Relaxed surfaces of Ir2AgSn (Fm-3m)

Miller indices refer to the conventional cell with roughly a = 6.4 Å. A slab's termination, or an adsorbate's site, needn't be the most stable one. Unless it was free, the lattice is the bulk crystal's, which may come from another functional.

A (110) slab (4 Ag, 8 Ir and 4 Sn atoms), relaxed in r2SCAN:
16
Lattice="4.5019 0 0 0 6.3667 0 0 0 21.1529" pbc="T T F"
Ag 0 0 6.781
Sn 0 3.183 7.066
Ir 2.251 1.486 7.432
Ir 2.251 4.881 7.432
Ir 0 1.554 9.291
Ir 0 4.813 9.291
Ag 2.251 3.183 9.539
Sn 2.251 0 9.652
Sn 0 3.183 11.501
Ag 0 0 11.614
Ir 2.251 1.63 11.862
Ir 2.251 4.737 11.862
Ir 0 1.698 13.721
Ir 0 4.669 13.721
Sn 2.251 0 14.087
Ag 2.251 3.183 14.372

A (110) slab with H2O added as an adsorbate (8 Ag, 2 H, 16 Ir, 1 O and 8 Sn atoms), relaxed in r2SCAN with the first 16 atoms held:
35
Lattice="4.5019 6.3667 0 -4.5019 6.3667 0 0 0 21.1529" pbc="T T F"
Ag 0 0 5.531
Ag 0 6.367 5.531
Sn 0 3.183 5.816
Sn 0 9.55 5.816
Ir -2.251 4.881 6.182
Ir 2.251 4.881 6.182
Ir -2.251 7.852 6.182
Ir 2.251 7.852 6.182
Ir 0 1.554 8.041
Ir 0 4.813 8.041
Ir 0 7.92 8.041
Ir 0 11.18 8.041
Ag -2.251 3.183 8.289
Ag 2.251 3.183 8.289
Sn -2.251 6.367 8.402
Sn 2.251 6.367 8.402
Sn -0.007 9.55 10.226
Sn -0.004 3.183 10.285
Ag -0.007 6.388 10.355
Ag -0.007 12.712 10.355
Ir -2.25 4.731 10.597
Ir 2.234 4.727 10.628
Ir -2.268 8.007 10.628
Ir 2.252 8.003 10.597
Ir -0.025 1.612 12.48
Ir -0.025 4.755 12.48
Ir 0.002 8.117 12.459
Ir 0.002 10.983 12.459
Sn -2.264 6.354 12.831
Sn 2.238 6.379 12.831
Ag -2.218 3.183 13.122
Ag 2.209 3.183 13.153
H 0.65 2.427 15.285
H 0.65 3.94 15.285
O 1.221 3.183 15.482

A (110) slab with NH3 added as an adsorbate (8 Ag, 3 H, 16 Ir, 1 N and 8 Sn atoms), relaxed in r2SCAN with the first 16 atoms held:
36
Lattice="4.5019 6.3667 0 -4.5019 6.3667 0 0 0 21.1529" pbc="T T F"
Ag 0 0 5.531
Ag 0 6.367 5.531
Sn 0 3.183 5.816
Sn 0 9.55 5.816
Ir -2.251 4.881 6.182
Ir 2.251 4.881 6.182
Ir -2.251 7.852 6.182
Ir 2.251 7.852 6.182
Ir 0 1.554 8.041
Ir 0 4.813 8.041
Ir 0 7.92 8.041
Ir 0 11.18 8.041
Ag -2.251 3.183 8.289
Ag 2.251 3.183 8.289
Sn -2.251 6.367 8.402
Sn 2.251 6.367 8.402
Sn 0 9.544 10.211
Ag 0 6.397 10.344
Ag 0 0.019 10.404
Sn 0 3.165 10.374
Ir -2.253 4.739 10.575
Ir 2.253 4.739 10.575
Ir -2.286 7.997 10.605
Ir 2.286 7.997 10.605
Ir 0 4.804 12.5
Ir 0 8.135 12.452
Ir 0 10.958 12.453
Ir 0 1.436 12.753
Sn -2.196 6.34 12.799
Sn 2.196 6.34 12.799
Ag -2.202 3.196 13.049
Ag 2.202 3.196 13.049
N 0 1.568 14.893
H -0.819 2.067 15.22
H 0.819 2.067 15.22
H 0 0.636 15.294

A (110) slab with NH3 added as an adsorbate (8 Ag, 3 H, 16 Ir, 1 N and 8 Sn atoms), relaxed in r2SCAN with the first 16 atoms held:
36
Lattice="4.5019 6.3667 0 -4.5019 6.3667 0 0 0 21.1529" pbc="T T F"
Ag 0 0 5.531
Ag 0 6.367 5.531
Sn 0 3.183 5.816
Sn 0 9.55 5.816
Ir -2.251 4.881 6.182
Ir 2.251 4.881 6.182
Ir -2.251 7.852 6.182
Ir 2.251 7.852 6.182
Ir 0 1.554 8.041
Ir 0 4.813 8.041
Ir 0 7.92 8.041
Ir 0 11.18 8.041
Ag -2.251 3.183 8.289
Ag 2.251 3.183 8.289
Sn -2.251 6.367 8.402
Sn 2.251 6.367 8.402
Sn -0.004 3.183 10.241
Sn 0 9.55 10.255
Ag -0.001 0.005 10.36
Ag -0.001 6.362 10.36
Ir -2.256 4.719 10.647
Ir 2.252 4.729 10.585
Ir -2.25 8.004 10.585
Ir 2.245 8.014 10.647
Ir 0.023 1.709 12.464
Ir 0.023 4.657 12.464
Ir -0.026 8.046 12.472
Ir -0.026 11.054 12.472
Sn 2.246 6.34 12.818
Sn -2.256 6.394 12.818
Ag -2.245 9.55 13.13
Ag 2.244 9.55 13.146
N 2.139 9.55 15.495
H 1.161 9.55 15.76
H -1.92 4.006 15.886
H 2.582 8.728 15.886

A (110) slab (8 Ag, 16 Ir and 8 Sn atoms), relaxed in r2SCAN with the first 16 atoms held:
32
Lattice="4.5019 6.3667 0 -4.5019 6.3667 0 0 0 21.1529" pbc="T T F"
Ag 0 0 5.531
Ag 0 6.367 5.531
Sn 0 3.183 5.816
Sn 0 9.55 5.816
Ir -2.251 4.881 6.182
Ir 2.251 4.881 6.182
Ir -2.251 7.852 6.182
Ir 2.251 7.852 6.182
Ir 0 1.554 8.041
Ir 0 4.813 8.041
Ir 0 7.92 8.041
Ir 0 11.18 8.041
Ag -2.251 3.183 8.289
Ag 2.251 3.183 8.289
Sn -2.251 6.367 8.402
Sn 2.251 6.367 8.402
Sn 0 3.182 10.239
Sn 0 9.55 10.265
Ag 0 0.009 10.364
Ag 0 6.358 10.363
Ir -2.254 4.734 10.605
Ir 2.254 4.734 10.605
Ir -2.247 7.998 10.606
Ir 2.247 7.998 10.606
Ir 0 1.727 12.47
Ir 0 4.64 12.467
Ir 0 8.033 12.477
Ir 0 11.066 12.478
Sn -2.254 6.366 12.827
Sn 2.254 6.366 12.827
Ag -2.233 9.55 13.116
Ag 2.233 9.55 13.116
